Relaxed structures from a DFT study of Ge on Se's site in free-standing monolayer 2H-WSe2

They can include metastable forms and reference structures, such as a clean host or a free molecule. Learned potentials proposed many of the starting structures, and made any amorphous part.

A slab (GeSe71W36, charge +1, net moment 1 μB), relaxed in r2SCAN+rVV10:
108
Lattice="19.7951 0 0 -9.8975 17.143 0 0 0 19" pbc="T T F"
Se -1.662 4.79 7.803
Se 1.665 4.793 7.799
Se -3.304 7.628 7.848
Se 3.305 7.629 7.847
Se -1.652 10.488 7.847
Se 1.651 10.488 7.845
Se 9.899 13.317 7.849
Se -8.235 16.175 7.849
Se 8.232 16.169 7.839
Se 0.003 1.889 7.853
Se 3.287 1.905 7.865
Se 6.599 1.903 7.861
Se 9.898 1.903 7.866
Se 13.196 1.903 7.859
Se 16.507 1.904 7.859
Se 4.954 4.758 7.859
Se 8.248 4.757 7.863
Se 11.549 4.757 7.863
Se 14.845 4.757 7.86
Se 0 7.629 7.854
Se 6.603 7.617 7.853
Se 9.899 7.61 7.857
Se 13.194 7.616 7.854
Se -4.947 10.475 7.855
Se 4.948 10.475 7.852
Se 8.246 10.468 7.852
Se 11.551 10.469 7.854
Se -6.594 13.327 7.857
Se -3.297 13.339 7.858
Se -0.001 13.339 7.859
Se 3.295 13.337 7.854
Se 6.594 13.326 7.854
Se -4.946 16.191 7.861
Se -1.653 16.195 7.866
Se 1.651 16.195 7.864
Se 4.946 16.19 7.859
W 6.593 0.005 9.532
W 9.897 -0.001 9.531
W 13.201 0.005 9.529
W -1.611 2.927 9.479
W 1.611 2.941 9.486
W 4.952 2.855 9.526
W 8.247 2.854 9.532
W 11.55 2.854 9.532
W 14.846 2.851 9.524
W -3.287 5.718 9.512
W 0.005 5.682 9.494
W 3.29 5.718 9.51
W 6.598 5.719 9.523
W 9.899 5.709 9.528
W 13.2 5.717 9.524
W -1.657 8.587 9.512
W 1.658 8.588 9.511
W 4.953 8.569 9.518
W 8.251 8.567 9.521
W 11.547 8.567 9.522
W 14.845 8.568 9.52
W -6.595 11.423 9.521
W -3.299 11.432 9.521
W 0 11.428 9.519
W 3.299 11.432 9.519
W 6.597 11.422 9.519
W 9.897 11.415 9.518
W -4.948 14.284 9.526
W -1.649 14.288 9.527
W 1.65 14.288 9.526
W 4.945 14.282 9.522
W 8.253 14.271 9.515
W 11.542 14.271 9.518
W -6.605 17.119 9.526
W 6.611 17.117 9.521
W 9.886 17.102 9.523
Ge 0.011 1.842 11.178
Se 3.255 1.917 11.159
Se 6.592 1.907 11.201
Se 9.899 1.903 11.198
Se 13.205 1.905 11.2
Se 16.543 1.911 11.156
Se -1.63 4.775 11.187
Se 1.637 4.784 11.193
Se 4.944 4.765 11.183
Se 8.245 4.763 11.193
Se 11.552 4.762 11.193
Se 14.855 4.761 11.183
Se -3.294 7.623 11.181
Se 0.001 7.611 11.157
Se 3.297 7.625 11.178
Se 6.599 7.62 11.189
Se 9.899 7.615 11.191
Se 13.198 7.619 11.191
Se -4.947 10.473 11.187
Se -1.649 10.48 11.187
Se 1.65 10.48 11.186
Se 4.948 10.474 11.185
Se 8.246 10.47 11.187
Se 11.549 10.471 11.187
Se -6.6 13.327 11.187
Se -3.298 13.333 11.192
Se 0.001 13.33 11.189
Se 3.298 13.332 11.19
Se 6.598 13.326 11.184
Se 9.896 13.315 11.185
Se -8.248 16.168 11.194
Se -4.952 16.188 11.197
Se -1.653 16.191 11.195
Se 1.653 16.191 11.194
Se 4.953 16.187 11.191
Se 8.24 16.163 11.198

A slab (GeSe71W36, charge +1, net moment 3 μB), relaxed in r2SCAN+rVV10:
108
Lattice="19.7951 0 0 -9.8975 17.143 0 0 0 19" pbc="T T F"
Se 0.001 1.905 7.814
Se 3.314 1.905 7.816
Se 6.606 1.903 7.836
Se 9.898 1.904 7.841
Se 13.191 1.903 7.837
Se 16.482 1.904 7.815
Se -1.656 4.77 7.821
Se 1.657 4.774 7.817
Se 4.954 4.765 7.837
Se 8.251 4.763 7.838
Se 11.547 4.762 7.839
Se 14.842 4.764 7.839
Se -3.3 7.623 7.839
Se 0 7.62 7.843
Se 3.302 7.626 7.836
Se 6.601 7.621 7.838
Se 9.898 7.619 7.841
Se 13.196 7.621 7.84
Se -4.948 10.476 7.844
Se -1.649 10.477 7.84
Se 1.65 10.477 7.839
Se 4.949 10.477 7.842
Se 8.248 10.475 7.839
Se 11.549 10.475 7.84
Se -6.595 13.329 7.838
Se -3.297 13.332 7.839
Se -0.001 13.332 7.844
Se 3.297 13.332 7.838
Se 6.595 13.328 7.836
Se 9.898 13.328 7.839
Se -8.243 16.181 7.82
Se -4.947 16.189 7.842
Se -1.649 16.189 7.838
Se 1.648 16.189 7.837
Se 4.946 16.188 7.84
Se 8.241 16.178 7.815
W 3.289 0.01 9.496
W 6.603 0.002 9.504
W 13.191 0.001 9.504
W 16.507 0.006 9.494
W 19.788 0.001 9.472
W 18.142 2.849 9.474
W 1.654 2.858 9.475
W 4.954 2.856 9.499
W 8.248 2.858 9.506
W 11.547 2.857 9.506
W 14.844 2.854 9.5
W -3.299 5.716 9.502
W 0.003 5.7 9.497
W 3.301 5.719 9.499
W 6.603 5.717 9.503
W 9.899 5.714 9.506
W 13.194 5.716 9.505
W -4.948 8.57 9.508
W -1.653 8.574 9.507
W 1.654 8.574 9.506
W 4.95 8.571 9.506
W 8.249 8.573 9.506
W 11.548 8.572 9.507
W -6.599 11.429 9.508
W -3.297 11.429 9.508
W 0.001 11.425 9.508
W 3.298 11.43 9.507
W 6.599 11.428 9.506
W 9.898 11.425 9.505
W -8.246 14.284 9.5
W -4.947 14.281 9.506
W -1.652 14.287 9.507
W 1.651 14.287 9.506
W 4.948 14.28 9.504
W 8.245 14.284 9.5
W 0 17.14 9.506
Ge 0.01 1.911 11.186
Se 3.295 1.907 11.161
Se 6.599 1.904 11.171
Se 9.897 1.904 11.171
Se 13.197 1.903 11.171
Se 16.502 1.902 11.162
Se -1.644 4.75 11.16
Se 1.65 4.756 11.162
Se 4.951 4.763 11.165
Se 8.249 4.762 11.172
Se 11.548 4.762 11.173
Se 14.845 4.761 11.167
Se -3.297 7.617 11.174
Se 0.001 7.61 11.165
Se 3.3 7.619 11.172
Se 6.6 7.619 11.172
Se 9.898 7.619 11.173
Se 13.196 7.619 11.174
Se -4.949 10.476 11.173
Se -1.648 10.476 11.176
Se 1.65 10.476 11.175
Se 4.949 10.476 11.172
Se 8.248 10.477 11.173
Se 11.547 10.476 11.174
Se -6.599 13.336 11.173
Se -3.298 13.334 11.175
Se 0 13.333 11.171
Se 3.299 13.334 11.174
Se 6.598 13.334 11.171
Se 9.897 13.333 11.167
Se -8.255 16.202 11.159
Se -4.956 16.195 11.163
Se -1.65 16.191 11.174
Se 1.65 16.19 11.174
Se 4.955 16.194 11.162
Se 8.25 16.198 11.161

A slab (GeSe71W36, charge +1, net moment 1 μB), relaxed in HSE06:
108
Lattice="19.7233 0 0 -9.8616 17.0809 0 0 0 19" pbc="T T F"
Se 3.342 1.884 7.808
Se 6.594 1.896 7.837
Se 9.863 1.896 7.837
Se 13.129 1.895 7.836
Se 16.38 1.885 7.806
Se 8.226 4.746 7.836
Se 11.5 4.747 7.836
Se -1.658 4.787 7.825
Se 1.657 4.79 7.823
Se 4.944 4.752 7.844
Se 14.782 4.751 7.847
Se -3.296 7.609 7.838
Se 0 7.603 7.846
Se 3.296 7.608 7.838
Se 6.578 7.596 7.838
Se 9.863 7.594 7.836
Se 13.147 7.595 7.838
Se -4.928 10.441 7.838
Se -1.642 10.44 7.841
Se 1.642 10.442 7.84
Se 4.929 10.441 7.837
Se 8.218 10.434 7.836
Se 11.506 10.434 7.837
Se -6.561 13.266 7.833
Se -3.283 13.282 7.839
Se 0.001 13.285 7.839
Se 3.283 13.281 7.838
Se 6.561 13.267 7.833
Se 9.862 13.276 7.848
Se -8.187 16.093 7.815
Se -4.924 16.127 7.85
Se -1.638 16.127 7.836
Se 1.638 16.128 7.836
Se 8.184 16.091 7.81
Se 4.926 16.128 7.853
Se 0.002 1.9 8.021
W 3.286 0.006 9.504
W 6.591 -0.001 9.502
W 9.861 -0.001 9.502
W 13.131 0 9.502
W 16.445 0.008 9.504
W 4.953 2.841 9.499
W 8.228 2.848 9.501
W 11.497 2.849 9.502
W 14.769 2.838 9.5
W 1.826 2.932 9.502
W 17.898 2.925 9.499
W -3.293 5.721 9.503
W 0.002 5.709 9.51
W 3.296 5.717 9.502
W 6.588 5.698 9.5
W 9.862 5.699 9.5
W 13.137 5.698 9.502
W -1.65 8.545 9.506
W 1.65 8.547 9.505
W 8.22 8.539 9.5
W 11.505 8.54 9.501
W -4.935 8.55 9.504
W 4.936 8.551 9.503
W -6.571 11.379 9.503
W -3.285 11.387 9.504
W 0 11.391 9.504
W 3.286 11.387 9.503
W 6.573 11.379 9.502
W 9.861 11.376 9.5
W -8.189 14.217 9.5
W -4.928 14.22 9.503
W -1.642 14.232 9.503
W 1.643 14.233 9.503
W 4.927 14.218 9.503
W 8.19 14.217 9.499
W 9.855 16.889 9.493
Ge 0.005 1.906 10.774
Se 3.342 1.888 11.193
Se 6.594 1.897 11.166
Se 9.862 1.897 11.166
Se 13.129 1.896 11.167
Se 16.384 1.889 11.194
Se 8.226 4.747 11.165
Se 11.498 4.748 11.166
Se -1.662 4.782 11.181
Se 1.664 4.787 11.184
Se 4.948 4.753 11.159
Se 14.778 4.752 11.158
Se -3.298 7.608 11.172
Se 0 7.608 11.168
Se 3.299 7.607 11.169
Se 6.579 7.596 11.164
Se 9.863 7.594 11.165
Se 13.145 7.595 11.165
Se -4.929 10.441 11.169
Se -1.643 10.443 11.168
Se 1.643 10.443 11.168
Se 4.931 10.441 11.168
Se 8.219 10.433 11.165
Se 11.505 10.434 11.165
Se -6.562 13.267 11.171
Se -3.283 13.283 11.168
Se 0.001 13.287 11.167
Se 3.283 13.282 11.168
Se 6.562 13.268 11.17
Se 9.862 13.274 11.153
Se -8.193 16.096 11.181
Se -4.922 16.127 11.156
Se -1.638 16.128 11.168
Se 1.638 16.128 11.168
Se 4.925 16.128 11.153
Se 8.192 16.093 11.185

A slab (GeSe71W36, charge +1, net moment 1 μB), relaxed in HSE06:
108
Lattice="19.7233 0 0 -9.8616 17.0809 0 0 0 19" pbc="T T F"
Se -0.019 1.889 7.549
Se 3.275 1.915 7.683
Se 6.572 1.903 7.729
Se 9.861 1.903 7.743
Se 13.15 1.903 7.73
Se 16.44 1.914 7.683
Se 1.651 4.723 7.686
Se 4.927 4.743 7.737
Se 8.213 4.745 7.743
Se 11.498 4.745 7.738
Se 14.78 4.749 7.72
Se -1.668 4.754 7.656
Se -3.295 7.601 7.713
Se 0.002 7.599 7.712
Se 3.291 7.585 7.731
Se 6.571 7.587 7.744
Se 9.855 7.588 7.744
Se 13.141 7.592 7.729
Se -4.932 10.438 7.726
Se -1.64 10.444 7.72
Se 1.651 10.441 7.729
Se 4.935 10.435 7.744
Se 8.215 10.433 7.739
Se 11.501 10.432 7.73
Se -6.57 13.273 7.713
Se -3.28 13.284 7.719
Se 0.008 13.289 7.732
Se 3.296 13.287 7.735
Se 6.581 13.285 7.732
Se 9.859 13.274 7.721
Se -8.223 16.106 7.656
Se -4.921 16.128 7.711
Se -1.636 16.136 7.728
Se 1.65 16.137 7.734
Se 4.939 16.137 7.729
Se 8.236 16.13 7.685
W 3.248 0.002 9.336
W 0.055 0.077 9.285
W 1.522 2.77 9.281
W -1.558 2.855 9.286
W -0.019 5.657 9.338
W 6.572 0.003 9.384
W 9.865 0.001 9.397
W 13.161 0.008 9.392
W 16.478 0.026 9.355
W 4.904 2.835 9.383
W 8.207 2.847 9.403
W 11.512 2.849 9.401
W 14.813 2.852 9.376
W -3.28 5.691 9.364
W 3.264 5.674 9.384
W 6.566 5.689 9.405
W 9.857 5.69 9.406
W 13.147 5.696 9.392
W -1.648 8.54 9.375
W 1.645 8.535 9.386
W 4.925 8.531 9.405
W 8.213 8.539 9.407
W 11.504 8.54 9.398
W 14.791 8.538 9.387
W -3.284 11.388 9.384
W 0.003 11.385 9.389
W 3.29 11.389 9.399
W 6.58 11.392 9.402
W 9.863 11.385 9.393
W 13.146 11.388 9.387
W -8.216 14.243 9.365
W -4.933 14.23 9.374
W -1.644 14.237 9.388
W 1.653 14.239 9.396
W 4.944 14.24 9.393
W 8.233 14.251 9.378
Se 3.19 1.877 10.997
Se 16.526 1.919 11.003
Se -1.622 4.709 11.008
Se 1.576 4.665 10.997
Se 14.807 4.746 11.04
Se -3.28 7.582 11.039
Se -0.006 7.559 11.02
Se -4.929 10.439 11.047
Se -1.643 10.432 11.046
Se -6.578 13.296 11.039
Se -3.291 13.288 11.045
Se 9.871 13.298 11.041
Se -4.961 16.142 11.019
Se -8.235 16.171 11.007
Se 4.971 16.156 11.035
Se 8.283 16.205 11.002
Se 6.549 1.891 11.054
Se 9.862 1.898 11.061
Se 13.176 1.904 11.053
Se 4.905 4.729 11.053
Se 8.21 4.74 11.069
Se 11.51 4.745 11.063
Se 3.268 7.571 11.055
Se 6.567 7.586 11.069
Se 9.862 7.591 11.066
Se 13.153 7.592 11.057
Se 1.641 10.432 11.053
Se 4.931 10.438 11.062
Se 8.221 10.443 11.065
Se 11.508 10.442 11.057
Se 0.001 13.286 11.05
Se 3.298 13.293 11.058
Se 6.594 13.307 11.054
Se -1.65 16.133 11.052
Se 1.655 16.137 11.057
Ge -0.04 1.88 11.451

A slab (GeSe71W36, charge +1, net moment 3 μB), relaxed in HSE06:
108
Lattice="19.7233 0 0 -9.8616 17.0809 0 0 0 19" pbc="T T F"
Se 0 1.897 7.783
Se 3.3 1.901 7.8
Se 6.582 1.898 7.824
Se 9.862 1.898 7.831
Se 13.143 1.898 7.824
Se 16.424 1.9 7.801
Se 4.937 4.748 7.826
Se 8.221 4.746 7.828
Se 11.504 4.746 7.829
Se 14.787 4.748 7.826
Se -1.653 4.753 7.801
Se 1.653 4.754 7.8
Se -3.29 7.597 7.824
Se 0 7.593 7.828
Se 3.291 7.598 7.824
Se 6.577 7.593 7.828
Se 9.862 7.592 7.831
Se 13.147 7.593 7.828
Se -4.931 10.438 7.83
Se -1.643 10.44 7.826
Se 1.644 10.44 7.826
Se 4.932 10.438 7.83
Se 8.218 10.436 7.828
Se 11.506 10.436 7.828
Se -6.571 13.279 7.824
Se -3.286 13.284 7.826
Se 0 13.285 7.83
Se 3.286 13.284 7.826
Se 6.571 13.279 7.824
Se 9.862 13.279 7.827
Se -8.215 16.119 7.801
Se -4.93 16.131 7.829
Se -1.642 16.131 7.826
Se 1.642 16.131 7.826
Se 4.929 16.131 7.828
Se 8.215 16.119 7.801
W 0 0.009 9.447
W -1.635 2.841 9.447
W 1.636 2.843 9.447
W 3.271 0.01 9.475
W 6.578 0.003 9.488
W 13.146 0.002 9.488
W 16.452 0.008 9.476
W 4.933 2.845 9.483
W 8.217 2.848 9.492
W 11.507 2.848 9.492
W 14.791 2.845 9.483
W -3.286 5.696 9.483
W 0.001 5.675 9.475
W 3.287 5.697 9.483
W 6.578 5.695 9.49
W 9.862 5.693 9.493
W 13.146 5.695 9.49
W -4.931 8.539 9.491
W -1.647 8.542 9.488
W 1.648 8.542 9.488
W 4.932 8.539 9.491
W 8.218 8.541 9.493
W 11.506 8.541 9.493
W -6.576 11.387 9.492
W -3.286 11.388 9.491
W 0.001 11.384 9.49
W 3.286 11.388 9.491
W 6.576 11.387 9.492
W 9.862 11.384 9.49
W -8.216 14.234 9.483
W -4.931 14.229 9.488
W -1.646 14.235 9.49
W 1.646 14.235 9.49
W 4.932 14.23 9.488
W 8.215 14.233 9.484
W 0 17.079 9.491
Se 3.276 1.898 11.137
Se 16.448 1.897 11.137
Se -1.636 4.733 11.137
Se 1.638 4.736 11.137
Se 4.931 4.745 11.146
Se 14.793 4.745 11.147
Se 0 7.581 11.14
Se 9.862 13.285 11.147
Se -8.224 16.143 11.138
Se -4.94 16.137 11.14
Se 4.94 16.137 11.141
Se 8.223 16.142 11.138
Ge 0.002 1.899 11.217
Se 6.573 1.897 11.152
Se 9.862 1.898 11.153
Se 13.151 1.897 11.152
Se 8.218 4.745 11.155
Se 11.506 4.745 11.155
Se -3.285 7.59 11.152
Se 3.286 7.59 11.152
Se 6.575 7.591 11.155
Se 9.862 7.591 11.155
Se 13.149 7.591 11.155
Se -4.93 10.438 11.153
Se -1.642 10.437 11.154
Se 1.643 10.437 11.154
Se 4.931 10.438 11.153
Se 8.219 10.438 11.155
Se 11.505 10.438 11.155
Se -6.575 13.287 11.152
Se -3.287 13.286 11.154
Se 0 13.285 11.151
Se 3.288 13.286 11.154
Se 6.575 13.286 11.153
Se -1.645 16.132 11.154
Se 1.645 16.132 11.154

A slab (GeSe71W36, charge +1, net moment 1 μB), relaxed in HSE06:
108
Lattice="19.7233 0 0 -9.8616 17.0809 0 0 0 19" pbc="T T F"
Se 0.006 1.896 7.783
Se 3.298 1.903 7.804
Se 6.58 1.897 7.82
Se 9.861 1.898 7.823
Se 13.14 1.897 7.814
Se 16.419 1.895 7.786
Se 1.652 4.75 7.804
Se 4.937 4.747 7.822
Se 8.219 4.745 7.822
Se 11.502 4.746 7.819
Se 14.788 4.748 7.818
Se -1.649 4.759 7.789
Se -3.29 7.599 7.815
Se 0.002 7.594 7.823
Se 3.291 7.594 7.822
Se 6.576 7.593 7.823
Se 9.862 7.592 7.823
Se 13.147 7.594 7.819
Se -4.931 10.439 7.824
Se -1.643 10.44 7.82
Se 1.645 10.44 7.82
Se 4.933 10.438 7.825
Se 8.218 10.436 7.823
Se 11.505 10.437 7.822
Se -6.571 13.28 7.82
Se -3.287 13.285 7.82
Se 0 13.285 7.824
Se 3.286 13.283 7.82
Se 6.574 13.281 7.821
Se 9.863 13.279 7.822
Se -8.217 16.121 7.805
Se -4.932 16.133 7.826
Se -1.644 16.131 7.82
Se 1.641 16.131 7.819
Se 4.929 16.129 7.822
Se 8.219 16.122 7.802
W 18.079 2.843 9.429
W 0.003 0.016 9.455
W 3.271 0.011 9.478
W 6.578 0.002 9.484
W 13.145 0.003 9.48
W 16.451 0.006 9.469
W 1.635 2.836 9.456
W 4.934 2.847 9.481
W 8.218 2.848 9.485
W 11.507 2.848 9.482
W 14.79 2.841 9.472
W -3.284 5.699 9.473
W 0.003 5.679 9.471
W 3.29 5.693 9.482
W 6.578 5.695 9.485
W 9.862 5.693 9.485
W 13.145 5.696 9.48
W -4.931 8.538 9.483
W -1.648 8.541 9.481
W 1.647 8.543 9.484
W 4.932 8.539 9.487
W 8.219 8.54 9.486
W 11.506 8.541 9.485
W -6.575 11.387 9.486
W -3.285 11.389 9.484
W 0.001 11.384 9.484
W 3.287 11.388 9.485
W 6.576 11.388 9.487
W 9.862 11.384 9.485
W -8.216 14.231 9.482
W -4.931 14.23 9.484
W -1.645 14.235 9.484
W 1.646 14.235 9.484
W 4.93 14.229 9.483
W 8.219 14.233 9.482
W -0.001 17.079 9.483
Se 3.28 1.899 11.139
Se 6.576 1.897 11.148
Se 9.863 1.897 11.145
Se 13.151 1.898 11.144
Se 16.448 1.898 11.129
Se -1.638 4.731 11.128
Se 1.638 4.738 11.137
Se 4.934 4.745 11.145
Se 8.22 4.745 11.148
Se 11.506 4.745 11.146
Se 14.793 4.744 11.135
Se -3.286 7.589 11.145
Se -0.001 7.583 11.136
Se 3.286 7.591 11.147
Se 6.576 7.592 11.149
Se 9.863 7.591 11.148
Se 13.149 7.59 11.146
Se -4.93 10.437 11.146
Se -1.643 10.437 11.147
Se 1.643 10.438 11.149
Se 4.932 10.438 11.148
Se 8.219 10.437 11.149
Se 11.506 10.437 11.149
Se -6.573 13.285 11.148
Se -3.286 13.286 11.148
Se 0.001 13.285 11.145
Se 3.287 13.286 11.148
Se 6.575 13.287 11.147
Se 9.863 13.283 11.146
Se -8.223 16.14 11.137
Se -4.938 16.136 11.139
Se -1.644 16.131 11.148
Se 1.645 16.132 11.146
Se 4.938 16.137 11.134
Se 8.221 16.142 11.137
Ge -0.021 1.913 11.217

A slab (GeSe71W36), relaxed in HSE06:
108
Lattice="19.7233 0 0 -9.8616 17.0809 0 0 0 19" pbc="T T F"
Se 3.337 1.887 7.816
Se 6.596 1.894 7.836
Se 9.862 1.895 7.844
Se 13.128 1.894 7.836
Se 16.386 1.888 7.816
Se 8.222 4.746 7.84
Se 11.502 4.746 7.84
Se -1.66 4.793 7.816
Se 1.66 4.793 7.816
Se -3.295 7.611 7.836
Se 3.295 7.612 7.836
Se 6.577 7.594 7.84
Se 9.862 7.591 7.843
Se 13.146 7.594 7.84
Se -4.928 10.439 7.844
Se -1.642 10.443 7.842
Se 1.643 10.443 7.842
Se 4.929 10.44 7.844
Se 8.217 10.435 7.84
Se 11.506 10.435 7.84
Se -6.561 13.268 7.836
Se -3.282 13.283 7.841
Se 0 13.285 7.846
Se 3.282 13.283 7.841
Se 6.561 13.269 7.836
Se -8.184 16.094 7.816
Se -1.639 16.128 7.841
Se 1.64 16.128 7.842
Se 8.184 16.094 7.816
Se 4.938 4.749 7.851
Se 14.786 4.748 7.851
Se 0 7.598 7.854
Se 9.862 13.277 7.851
Se -4.925 16.128 7.853
Se 4.925 16.129 7.854
Se 0.001 1.897 8.013
W 3.284 0.001 9.505
W 6.589 0.003 9.505
W 13.134 0.003 9.506
W 16.44 0.002 9.505
W 4.959 2.83 9.501
W 8.223 2.848 9.505
W 11.5 2.848 9.505
W 14.764 2.83 9.501
W 1.806 2.94 9.497
W 17.919 2.939 9.496
W -3.287 5.726 9.501
W 0 5.689 9.505
W 3.288 5.726 9.501
W 6.585 5.7 9.503
W 9.862 5.692 9.504
W 13.138 5.7 9.503
W -4.935 8.544 9.505
W 4.935 8.544 9.505
W 8.217 8.541 9.504
W 11.506 8.541 9.504
W -1.654 8.551 9.506
W 1.654 8.552 9.506
W -6.573 11.382 9.505
W -3.283 11.389 9.506
W 0 11.387 9.507
W 3.283 11.39 9.506
W 6.573 11.382 9.505
W 9.862 11.375 9.503
W -8.189 14.218 9.501
W -4.926 14.22 9.505
W -1.643 14.234 9.506
W 1.643 14.234 9.507
W 4.926 14.22 9.505
W 8.19 14.217 9.5
W 9.862 16.894 9.497
W 0 17.076 9.506
Ge 0.001 1.897 10.78
Se 3.333 1.893 11.184
Se 6.593 1.896 11.172
Se 9.862 1.896 11.166
Se 13.13 1.896 11.173
Se 16.392 1.894 11.184
Se 4.94 4.75 11.154
Se 8.222 4.747 11.167
Se 11.502 4.747 11.167
Se 14.784 4.75 11.154
Se -1.662 4.785 11.184
Se 1.663 4.786 11.184
Se -3.295 7.609 11.173
Se 0 7.599 11.157
Se 3.295 7.609 11.173
Se 6.578 7.593 11.167
Se 9.862 7.591 11.164
Se 13.145 7.594 11.168
Se -4.93 10.439 11.166
Se -1.643 10.443 11.171
Se 1.643 10.443 11.171
Se 4.93 10.439 11.166
Se 8.218 10.434 11.167
Se 11.505 10.434 11.167
Se -6.563 13.27 11.173
Se -3.283 13.283 11.171
Se 0 13.285 11.167
Se 3.283 13.284 11.171
Se 6.563 13.27 11.173
Se 9.862 13.275 11.154
Se -8.191 16.095 11.184
Se -4.924 16.128 11.156
Se -1.64 16.129 11.171
Se 1.64 16.129 11.171
Se 4.924 16.128 11.157
Se 8.192 16.094 11.184

A slab (GeSe71W36, net moment 2 μB), relaxed in HSE06:
108
Lattice="19.7233 0 0 -9.8616 17.0809 0 0 0 19" pbc="T T F"
Se 0 1.898 7.616
Se 3.291 1.904 7.694
Se 6.576 1.9 7.736
Se 9.861 1.899 7.746
Se 13.147 1.9 7.735
Se 16.433 1.904 7.693
Se -1.651 4.744 7.693
Se 1.65 4.744 7.693
Se 4.934 4.747 7.734
Se 8.219 4.745 7.747
Se 11.504 4.745 7.747
Se 14.789 4.747 7.734
Se -3.29 7.592 7.735
Se 0 7.594 7.729
Se 3.29 7.592 7.735
Se 6.576 7.592 7.747
Se 13.148 7.592 7.747
Se -4.932 10.437 7.746
Se -1.644 10.439 7.74
Se 1.645 10.439 7.74
Se 4.933 10.437 7.746
Se 8.218 10.436 7.747
Se 11.505 10.437 7.747
Se -6.575 13.282 7.736
Se -3.286 13.284 7.74
Se 0 13.285 7.743
Se 3.287 13.284 7.74
Se 6.575 13.282 7.735
Se 9.862 13.28 7.734
Se -8.221 16.126 7.693
Se -4.929 16.13 7.729
Se -1.643 16.132 7.74
Se 1.642 16.132 7.74
Se 4.929 16.13 7.729
Se 8.222 16.126 7.693
Se 9.862 7.591 7.751
W 0.001 0.062 9.317
W -1.59 2.816 9.317
W 1.59 2.816 9.318
W 3.265 0.013 9.364
W 6.57 0.002 9.395
W 9.861 -0.001 9.404
W 13.153 0.002 9.395
W 16.459 0.013 9.363
W 4.917 2.844 9.385
W 8.213 2.846 9.406
W 11.51 2.846 9.405
W 14.807 2.844 9.384
W -3.278 5.683 9.384
W 0 5.668 9.363
W 3.278 5.683 9.385
W 6.572 5.692 9.405
W 9.862 5.692 9.411
W 13.151 5.692 9.404
W -4.928 8.537 9.405
W -1.644 8.536 9.395
W 1.644 8.536 9.395
W 4.928 8.537 9.406
W 8.217 8.541 9.411
W 11.506 8.541 9.411
W -6.576 11.391 9.406
W -3.287 11.387 9.404
W 0 11.385 9.402
W 3.287 11.388 9.404
W 6.576 11.391 9.406
W 9.862 11.39 9.405
W -8.222 14.247 9.385
W -4.935 14.236 9.395
W -1.645 14.235 9.402
W 1.646 14.235 9.402
W 4.935 14.236 9.395
W 8.223 14.248 9.385
Se 3.225 1.9 11.022
Se 16.499 1.9 11.022
Se -1.614 4.69 11.022
Se 1.614 4.69 11.022
Se 0 7.563 11.041
Se -4.956 16.146 11.041
Se 4.956 16.146 11.041
Se -8.251 16.185 11.022
Se 8.251 16.185 11.022
Se 6.555 1.897 11.057
Se 9.862 1.897 11.065
Se 13.169 1.897 11.057
Se 4.915 4.736 11.053
Se 8.213 4.742 11.069
Se 11.511 4.742 11.069
Se 14.808 4.736 11.052
Se -3.277 7.575 11.057
Se 3.277 7.575 11.057
Se 6.57 7.588 11.069
Se 9.862 7.591 11.072
Se 13.154 7.588 11.069
Se -4.93 10.438 11.065
Se -1.642 10.431 11.062
Se 1.643 10.431 11.062
Se 4.93 10.439 11.066
Se 8.218 10.444 11.069
Se 11.505 10.444 11.069
Se -6.584 13.302 11.057
Se -3.292 13.289 11.062
Se 0 13.285 11.063
Se 3.293 13.29 11.062
Se 6.584 13.302 11.057
Se 9.862 13.303 11.052
Se -1.65 16.134 11.062
Se 1.65 16.134 11.062
Ge 0.001 1.898 11.384
